Relaxed structures: I4/mmm Ba2ZrS4(001) on P-4m2 AlInAs2(100) [zincblende (110)]

6 cells of Ba2ZrS4(001) on 6 of AlInAs2(100), with [010] along [021]; the film is strained by +2.5% and −3.1% in the plane and +0.4% along its normal. The learned potential PET-MAD placed the film on the substrate, for up to three pairs of terminations. DFT then relaxed up to 6 Å on each side of the interface, with the rest of the substrate held and the rest of the film rigid, and the same atoms of each slab alone.

The interface (36 Al, 72 As, 36 Ba, 36 In, 72 S and 18 Zr atoms), relaxed in r2SCAN+rVV10:
270
Lattice="8.2796 5.8982 0 -8.2796 11.7964 0 0 0 60.48" pbc="T T F"
As -2.072 4.076 7.084
As 2.068 4.077 7.084
As -6.212 9.975 7.084
As -2.072 9.975 7.084
As 2.068 9.975 7.084
As -2.072 15.873 7.084
In -0.002 5.458 7.738
In 4.138 5.458 7.738
In -4.142 11.356 7.738
In -0.002 11.356 7.738
In 4.138 11.357 7.738
In -0.002 17.255 7.738
As 0.001 1.599 9.33
Al -2.068 2.947 9.265
Al 2.072 2.947 9.265
As -4.139 7.498 9.33
As 0.001 7.498 9.33
As 4.141 7.498 9.33
Al -6.208 8.846 9.265
Al -2.068 8.846 9.265
Al 2.072 8.846 9.265
As -4.139 13.396 9.33
As 0.001 13.396 9.33
Al -2.068 14.744 9.265
As -2.066 4.267 11.387
As 2.074 4.267 11.387
In 0.004 5.884 11.426
In 4.144 5.884 11.426
As -6.206 10.165 11.387
As -2.066 10.165 11.387
As 2.074 10.165 11.387
In -4.136 11.782 11.426
In 0.004 11.782 11.426
In 4.144 11.782 11.426
As -2.066 16.063 11.387
In 0.004 17.68 11.426
As 0 1.601 13.471
Al -2.07 2.949 13.471
Al 2.07 2.949 13.471
As -4.14 7.499 13.471
As 0 7.499 13.471
As 4.14 7.499 13.471
Al -6.21 8.847 13.471
Al -2.07 8.847 13.471
Al 2.07 8.847 13.471
As -4.14 13.397 13.471
As 0 13.397 13.471
Al -2.07 14.745 13.471
In 0 0 15.541
As -2.07 4.297 15.541
As 2.07 4.297 15.541
In -4.14 5.898 15.541
In 0 5.898 15.541
In 4.14 5.898 15.541
As -6.21 10.195 15.541
As -2.07 10.195 15.541
As 2.07 10.195 15.541
In -4.14 11.796 15.541
In 0 11.796 15.541
As -2.07 16.094 15.541
As 0 1.601 17.611
Al -2.07 2.949 17.611
Al 2.07 2.949 17.611
As -4.14 7.499 17.611
As 0 7.499 17.611
As 4.14 7.499 17.611
Al -6.21 8.847 17.611
Al -2.07 8.847 17.611
Al 2.07 8.847 17.611
As -4.14 13.397 17.611
As 0 13.397 17.611
Al -2.07 14.745 17.611
In 0 0 19.681
As -2.07 4.297 19.681
As 2.07 4.297 19.681
In -4.14 5.898 19.681
In 0 5.898 19.681
In 4.14 5.898 19.681
As -6.21 10.195 19.681
As -2.07 10.195 19.681
As 2.07 10.195 19.681
In -4.14 11.796 19.681
In 0 11.796 19.681
As -2.07 16.094 19.681
As 0 1.601 21.751
Al -2.07 2.949 21.751
Al 2.07 2.949 21.751
As -4.14 7.499 21.751
As 0 7.499 21.751
As 4.14 7.499 21.751
Al -6.21 8.847 21.751
Al -2.07 8.847 21.751
Al 2.07 8.847 21.751
As -4.14 13.397 21.751
As 0 13.397 21.751
Al -2.07 14.745 21.751
In 0 0 23.82
As -2.07 4.297 23.82
As 2.07 4.297 23.82
In -4.14 5.898 23.82
In 0 5.898 23.82
In 4.14 5.898 23.82
As -6.21 10.195 23.82
As -2.07 10.195 23.82
As 2.07 10.195 23.82
In -4.14 11.796 23.82
In 0 11.796 23.82
As -2.07 16.094 23.82
Al 6.204 8.799 25.825
As 0.011 1.584 25.889
Al 2.052 2.98 25.948
As -4.1 7.527 25.865
As 0.018 7.465 25.926
As 4.103 7.467 25.943
Al -6.195 8.841 25.884
Al -2.013 8.868 25.869
Al 2.053 8.871 25.92
As -4.17 13.403 25.856
As 0.01 13.389 25.938
Al -2.087 14.705 25.851
As -2.028 4.312 27.828
As -2.004 10.328 27.895
In -4.176 11.804 27.911
In 4.14 11.753 27.87
As -2.122 16.07 27.855
In -0.055 17.627 27.926
In 0.083 5.888 28.049
As -6.215 10.176 27.96
As 2.042 10.259 28.006
In 4.082 5.852 28.06
As 2.043 4.176 28.179
In 0.065 11.981 28.174
Al 6.15 8.287 29.268
Al -1.983 8.417 29.349
As -3.96 7.281 30.015
Al 2.205 8.835 30.02
As -4.122 13.236 30.019
Al -2.374 14.966 30.019
Al 1.928 2.466 30.135
As 0.101 7.525 30.143
Al -5.727 8.966 30.062
As -0.215 1.243 30.175
As 4.148 7.369 30.224
As 0.04 13.834 30.238
S 5.54 4.424 31.829
S -5.105 9.931 31.993
S 2.274 9.547 32.205
S -0.228 12.775 32.282
S 1.474 2.816 32.402
S -1.704 5.891 32.543
Ba 1.676 5.862 32.605
Ba 0.25 16.459 32.705
Ba 6.075 8.77 32.808
Ba -0.867 9.564 32.784
Ba 3.148 12.512 32.904
Ba -3.768 13.538 33.045
S 3.899 7.138 34.479
S -3.051 8.189 34.802
S -5.872 12.029 34.837
S 7.302 6.691 34.894
Zr -1.671 6.171 34.961
S 0.446 7.631 34.983
S 1.065 11.036 35.003
S -2.377 11.519 34.968
S -1.647 15.034 34.96
Zr 1.141 2.301 35.075
S 3.209 3.78 35.144
S -0.277 4.198 35.133
Zr 2.511 9.096 35.102
S 4.525 10.557 35.096
Zr -0.29 13.031 35.126
S 1.758 14.491 35.073
Zr 5.241 5.196 35.178
Zr -4.494 10.073 35.168
Ba 1.789 5.672 37.26
Ba 5.929 8.621 37.26
Ba -0.971 9.604 37.26
Ba 3.169 12.553 37.26
Ba -3.731 13.536 37.26
Ba 0.409 16.485 37.26
S 1.097 2.231 37.594
S 5.236 5.18 37.594
S -1.663 6.163 37.594
S 2.477 9.112 37.594
S -4.423 10.095 37.594
S -0.283 13.044 37.594
S 1.789 5.67 40.335
S 5.929 8.619 40.335
S -0.971 9.602 40.335
S 3.169 12.551 40.335
S -3.731 13.534 40.335
S 0.409 16.483 40.335
Ba 1.099 2.231 40.668
Ba 5.239 5.18 40.668
Ba -1.661 6.163 40.668
Ba 2.479 9.112 40.668
Ba -4.421 10.095 40.668
Ba -0.281 13.044 40.668
S 3.164 3.705 42.92
S -0.28 4.198 42.92
Zr 1.789 5.674 42.922
S 7.304 6.654 42.92
S 3.86 7.147 42.92
S 0.404 7.637 42.92
S -3.04 8.13 42.92
Zr 5.929 8.623 42.922
Zr -0.971 9.607 42.922
S 4.544 10.586 42.92
S 1.1 11.079 42.92
S -2.356 11.569 42.92
S -5.8 12.062 42.92
Zr 3.169 12.556 42.922
Zr -3.731 13.539 42.922
S 1.784 14.518 42.92
S -1.66 15.011 42.92
Zr 0.409 16.488 42.922
Ba 1.099 2.231 45.174
Ba 5.239 5.18 45.174
Ba -1.661 6.163 45.174
Ba 2.479 9.112 45.174
Ba -4.42 10.095 45.174
Ba -0.281 13.044 45.174
S 1.787 5.672 45.508
S 5.926 8.621 45.508
S -0.973 9.604 45.508
S 3.166 12.553 45.508
S -3.733 13.536 45.508
S 0.407 16.485 45.508
S 1.099 2.229 48.249
S 5.239 5.178 48.249
S -1.661 6.161 48.249
S 2.479 9.11 48.249
S -4.421 10.093 48.249
S -0.281 13.042 48.249
Ba 1.789 5.672 48.583
Ba 5.929 8.621 48.583
Ba -0.971 9.604 48.583
Ba 3.169 12.553 48.583
Ba -3.731 13.536 48.583
Ba 0.409 16.485 48.583
S 3.167 3.703 50.843
S -0.299 4.183 50.809
S 7.306 6.652 50.843
S 3.841 7.132 50.809
S 0.407 7.635 50.843
S -3.059 8.115 50.809
S 4.546 10.585 50.843
S 1.081 11.064 50.809
S -2.353 11.568 50.843
S -5.819 12.047 50.809
S 1.787 14.517 50.843
S -1.679 14.996 50.809
Zr 1.107 2.236 50.872
Zr 5.247 5.185 50.872
Zr -1.653 6.168 50.872
Zr 2.487 9.117 50.872
Zr -4.413 10.1 50.872
Zr -0.273 13.049 50.872
Ba 1.792 5.668 52.982
Ba 5.932 8.617 52.982
Ba -0.968 9.6 52.982
Ba 3.172 12.549 52.982
Ba -3.728 13.532 52.982
Ba 0.412 16.482 52.982
S 1.098 2.226 53.412
S 5.238 5.175 53.412
S -1.662 6.158 53.412
S 2.478 9.107 53.412
S -4.422 10.09 53.412
S -0.282 13.039 53.412

The strained slab of I4/mmm Ba2ZrS4(001) alone (36 Ba, 72 S and 18 Zr atoms), relaxed in r2SCAN+rVV10:
126
Lattice="8.2796 5.8982 0 -8.2796 11.7964 0 0 0 34.56" pbc="T T F"
S 1.097 2.229 6.779
S 5.243 5.167 6.779
S -1.657 6.158 6.78
S 2.477 9.103 6.779
S -4.424 10.079 6.779
S -0.282 13.044 6.78
Ba 1.781 5.668 7.199
Ba 5.926 8.619 7.197
Ba -0.968 9.6 7.197
Ba 3.171 12.559 7.198
Ba -3.731 13.539 7.198
Ba 0.404 16.478 7.198
Zr 1.099 2.229 9.323
Zr 5.239 5.177 9.324
Zr -1.656 6.164 9.325
Zr 2.484 9.113 9.324
Zr -4.419 10.094 9.323
Zr -0.279 13.043 9.324
S 3.167 3.699 9.354
S -0.287 4.19 9.388
S 7.304 6.652 9.354
S 3.844 7.132 9.383
S 0.404 7.638 9.356
S -3.056 8.115 9.389
S 4.55 10.579 9.353
S 1.093 11.071 9.384
S -2.352 11.563 9.351
S -5.81 12.052 9.382
S 1.785 14.517 9.357
S -1.671 15 9.392
Ba 1.789 5.667 11.62
Ba 5.929 8.616 11.62
Ba -0.971 9.599 11.62
Ba 3.169 12.548 11.62
Ba -3.731 13.531 11.62
Ba 0.409 16.48 11.62
S 1.097 2.227 11.954
S 5.236 5.176 11.954
S -1.663 6.159 11.954
S 2.476 9.108 11.954
S -4.423 10.091 11.954
S -0.283 13.04 11.954
S 1.789 5.665 14.695
S 5.929 8.614 14.695
S -0.971 9.597 14.695
S 3.169 12.546 14.695
S -3.731 13.529 14.695
S 0.409 16.478 14.695
Ba 1.099 2.226 15.029
Ba 5.239 5.176 15.029
Ba -1.661 6.158 15.029
Ba 2.479 9.108 15.029
Ba -4.421 10.091 15.029
Ba -0.281 13.04 15.029
S 3.164 3.7 17.28
S -0.28 4.193 17.281
Zr 1.789 5.67 17.282
S 7.304 6.649 17.28
S 3.86 7.142 17.281
S 0.404 7.632 17.28
S -3.04 8.125 17.281
Zr 5.928 8.619 17.282
Zr -0.971 9.602 17.282
S 4.544 10.581 17.28
S 1.1 11.074 17.281
S -2.356 11.564 17.28
S -5.8 12.057 17.281
Zr 3.169 12.551 17.282
Zr -3.731 13.534 17.282
S 1.784 14.513 17.28
S -1.66 15.006 17.281
Zr 0.409 16.483 17.282
Ba 1.099 2.227 19.534
Ba 5.239 5.176 19.534
Ba -1.661 6.159 19.534
Ba 2.479 9.108 19.534
Ba -4.421 10.091 19.534
Ba -0.281 13.04 19.534
S 1.786 5.667 19.868
S 5.926 8.616 19.868
S -0.973 9.599 19.868
S 3.166 12.548 19.868
S -3.733 13.531 19.868
S 0.407 16.48 19.868
S 1.099 2.224 22.609
S 5.239 5.173 22.609
S -1.661 6.156 22.609
S 2.479 9.106 22.609
S -4.421 10.089 22.609
S -0.281 13.038 22.609
Ba 1.789 5.667 22.943
Ba 5.928 8.616 22.943
Ba -0.971 9.599 22.943
Ba 3.169 12.548 22.943
Ba -3.731 13.531 22.943
Ba 0.409 16.48 22.943
Zr 1.107 2.232 25.232
S 3.166 3.699 25.204
S -0.299 4.178 25.169
Zr 5.247 5.181 25.232
Zr -1.653 6.164 25.232
S 7.306 6.648 25.204
S 3.841 7.128 25.169
S 0.407 7.631 25.204
S -3.059 8.111 25.169
Zr 2.487 9.113 25.232
Zr -4.413 10.096 25.232
S 4.546 10.58 25.204
S 1.081 11.06 25.169
S -2.353 11.563 25.204
S -5.819 12.043 25.169
Zr -0.273 13.045 25.232
S 1.786 14.512 25.204
S -1.679 14.992 25.169
Ba 1.792 5.664 27.342
Ba 5.931 8.613 27.342
Ba -0.968 9.596 27.342
Ba 3.172 12.545 27.342
Ba -3.728 13.528 27.342
Ba 0.412 16.477 27.342
S 1.098 2.221 27.772
S 5.237 5.17 27.772
S -1.662 6.153 27.772
S 2.478 9.102 27.772
S -4.422 10.085 27.772
S -0.282 13.035 27.772

The interface (36 Al, 72 As, 36 Ba, 36 In, 72 S and 18 Zr atoms), relaxed in r2SCAN+rVV10:
270
Lattice="8.2796 5.8982 0 -8.2796 11.7964 0 0 0 60.48" pbc="T T F"
As -0.004 1.471 6.994
As -4.144 7.369 6.994
As -0.004 7.369 6.994
As 4.136 7.369 6.994
As -4.144 13.268 6.994
As -0.004 13.268 6.994
Al 2.066 2.555 7.737
Al -2.074 8.453 7.737
Al 2.066 8.453 7.737
Al 6.206 8.453 7.737
Al -2.074 14.352 7.737
Al 2.066 14.352 7.737
In 0.002 0.035 9.226
In -4.138 5.933 9.226
In 0.002 5.933 9.226
In 4.142 5.933 9.226
In -4.138 11.831 9.226
In 0.002 11.831 9.226
As -2.069 4.321 9.404
As 2.07 4.321 9.404
As -6.209 10.219 9.404
As -2.07 10.22 9.404
As 2.07 10.22 9.404
As -2.07 16.118 9.404
As 0 1.577 11.391
Al 2.07 2.933 11.446
As -4.14 7.475 11.391
As 0 7.475 11.391
As 4.14 7.475 11.391
Al -2.07 8.831 11.446
Al 2.07 8.831 11.446
Al 6.21 8.831 11.446
As -4.14 13.373 11.391
As 0 13.373 11.391
Al -2.07 14.729 11.446
Al 2.07 14.729 11.446
In 0 0 13.489
As -2.07 4.297 13.489
As 2.07 4.297 13.489
In -4.14 5.898 13.489
In 0 5.898 13.489
In 4.14 5.898 13.489
As -6.21 10.195 13.489
As -2.07 10.195 13.489
As 2.07 10.195 13.489
In -4.14 11.796 13.489
In 0 11.796 13.489
As -2.07 16.094 13.489
As 0 1.601 15.559
Al -2.07 2.949 15.559
Al 2.07 2.949 15.559
As -4.14 7.499 15.559
As 0 7.499 15.559
As 4.14 7.499 15.559
Al -6.21 8.847 15.559
Al -2.07 8.847 15.559
Al 2.07 8.847 15.559
As -4.14 13.397 15.559
As 0 13.397 15.559
Al -2.07 14.745 15.559
In 0 0 17.629
As -2.07 4.297 17.629
As 2.07 4.297 17.629
In -4.14 5.898 17.629
In 0 5.898 17.629
In 4.14 5.898 17.629
As -6.21 10.195 17.629
As -2.07 10.195 17.629
As 2.07 10.195 17.629
In -4.14 11.796 17.629
In 0 11.796 17.629
As -2.07 16.094 17.629
As 0 1.601 19.699
Al -2.07 2.949 19.699
Al 2.07 2.949 19.699
As -4.14 7.499 19.699
As 0 7.499 19.699
As 4.14 7.499 19.699
Al -6.21 8.847 19.699
Al -2.07 8.847 19.699
Al 2.07 8.847 19.699
As -4.14 13.397 19.699
As 0 13.397 19.699
Al -2.07 14.745 19.699
In 0 0 21.769
As -2.07 4.297 21.769
As 2.07 4.297 21.769
In -4.14 5.898 21.769
In 0 5.898 21.769
In 4.14 5.898 21.769
As -6.21 10.195 21.769
As -2.07 10.195 21.769
As 2.07 10.195 21.769
In -4.14 11.796 21.769
In 0 11.796 21.769
As -2.07 16.094 21.769
As 0 1.601 23.839
Al -2.07 2.949 23.839
Al 2.07 2.949 23.839
As -4.14 7.499 23.839
As 0 7.499 23.839
As 4.14 7.499 23.839
Al -6.21 8.847 23.839
Al -2.07 8.847 23.839
Al 2.07 8.847 23.839
As -4.14 13.397 23.839
As 0 13.397 23.839
Al -2.07 14.745 23.839
In -0.005 5.843 25.841
As -2.105 16.115 25.841
As -2.128 4.294 25.914
As 2.094 4.287 25.881
As -2.042 10.244 25.851
As 2.096 10.168 25.921
In -4.132 11.815 25.932
In 0.068 11.822 25.915
In -0.008 17.646 25.88
In 4.122 5.954 25.979
As -6.191 10.19 25.954
In 4.103 11.844 25.957
As -0.05 1.576 27.894
Al 2.02 2.886 27.909
As 0.031 7.552 27.864
Al -2.098 8.835 27.852
Al -2.066 14.796 27.89
Al 6.172 8.825 27.994
Al 2.151 8.853 28.027
As -4.113 13.413 28.018
As 0.048 13.49 28.016
As -4.173 7.551 28.071
Al -6.174 8.999 28.142
As 4.13 7.39 28.204
In -0.032 5.463 29.308
In 0.018 11.366 29.47
In 4.041 5.319 29.995
In -4.015 5.736 29.958
As -2.004 9.918 29.98
As -1.947 15.927 29.99
As 1.874 3.925 30.077
As -2.036 4.097 30.13
In 8.007 6.134 30.117
As 2.156 10.112 30.129
In -3.707 11.85 30.102
As -6.19 10.641 30.219
S -6.312 9.45 32.161
S -0.781 1.452 32.267
S -2.762 12.732 32.322
S -3.82 6.199 32.481
S 3.451 5.31 32.599
S 0.351 8.524 32.62
Ba 3.745 8.4 32.812
Ba -5.862 13.285 32.916
Ba -0.187 5.448 32.96
Ba -2.989 9.229 33.004
Ba 1.246 12.169 32.951
Ba -1.751 16.147 33.104
S -2.32 3.848 34.681
S 1.102 3.411 35.035
S -0.953 10.801 34.96
S -7.83 11.725 35.026
S -0.279 14.16 35.022
S -5.135 7.789 35.086
Zr 0.405 8.784 35.087
S 2.518 10.247 35.1
S -4.446 11.215 35.126
S -3.773 14.678 35.07
Zr -0.958 1.89 35.216
Zr 3.207 4.923 35.179
Zr -3.691 5.829 35.178
S 1.791 6.827 35.243
S -1.668 7.288 35.221
Zr -2.402 12.7 35.201
S 5.281 6.388 35.251
Zr -6.487 9.756 35.279
Ba -0.273 5.347 37.364
Ba 3.867 8.297 37.364
Ba -3.032 9.28 37.364
Ba 1.107 12.229 37.364
Ba -5.792 13.212 37.364
Ba -1.653 16.161 37.364
S -0.965 1.907 37.698
S 3.175 4.856 37.698
S -3.725 5.839 37.698
S 0.415 8.788 37.698
S -6.485 9.771 37.698
S -2.345 12.72 37.698
S -0.273 5.345 40.439
S 3.867 8.294 40.439
S -3.033 9.277 40.439
S 1.107 12.227 40.439
S -5.793 13.21 40.439
S -1.653 16.159 40.439
Ba -0.963 1.907 40.773
Ba 3.177 4.856 40.773
Ba -3.723 5.839 40.773
Ba 0.417 8.788 40.773
Ba -6.483 9.771 40.773
Ba -2.343 12.72 40.773
S 1.102 3.38 43.024
S -2.342 3.873 43.025
Zr -0.273 5.35 43.027
S 5.242 6.33 43.024
S 1.798 6.822 43.025
S -1.658 7.313 43.024
S -5.102 7.805 43.025
Zr 3.867 8.299 43.027
Zr -3.033 9.282 43.027
S 2.482 10.262 43.024
S -0.962 10.755 43.025
S -4.418 11.245 43.024
S -7.862 11.738 43.025
Zr 1.107 12.231 43.027
Zr -5.793 13.214 43.027
S -0.278 14.194 43.024
S -3.722 14.687 43.025
Zr -1.653 16.164 43.027
Ba -0.963 1.907 45.279
Ba 3.177 4.856 45.279
Ba -3.723 5.839 45.279
Ba 0.417 8.788 45.279
Ba -6.482 9.771 45.279
Ba -2.343 12.72 45.279
S -0.275 5.348 45.613
S 3.865 8.297 45.613
S -3.035 9.28 45.613
S 1.105 12.229 45.613
S -5.795 13.212 45.613
S -1.655 16.161 45.613
S -0.963 1.905 48.354
S 3.177 4.854 48.354
S -3.723 5.837 48.354
S 0.417 8.786 48.354
S -6.483 9.769 48.354
S -2.343 12.718 48.354
Ba -0.273 5.347 48.687
Ba 3.867 8.297 48.687
Ba -3.033 9.28 48.687
Ba 1.107 12.229 48.687
Ba -5.793 13.212 48.687
Ba -1.653 16.161 48.687
S 1.105 3.379 50.948
S -2.361 3.859 50.913
S 5.245 6.328 50.948
S 1.779 6.808 50.913
S -1.655 7.311 50.948
S -5.121 7.791 50.913
S 2.485 10.26 50.948
S -0.981 10.74 50.913
S -4.415 11.243 50.948
S -7.88 11.723 50.913
S -0.275 14.192 50.948
S -3.741 14.672 50.913
Zr -0.955 1.912 50.976
Zr 3.185 4.861 50.976
Zr -3.715 5.844 50.976
Zr 0.425 8.793 50.976
Zr -6.474 9.776 50.976
Zr -2.335 12.725 50.976
Ba -0.27 5.344 53.086
Ba 3.87 8.293 53.086
Ba -3.03 9.276 53.086
Ba 1.11 12.225 53.086
Ba -5.79 13.208 53.086
Ba -1.65 16.157 53.086
S -0.964 1.902 53.516
S 3.176 4.851 53.516
S -3.724 5.834 53.516
S 0.416 8.783 53.516
S -6.484 9.766 53.516
S -2.344 12.715 53.516
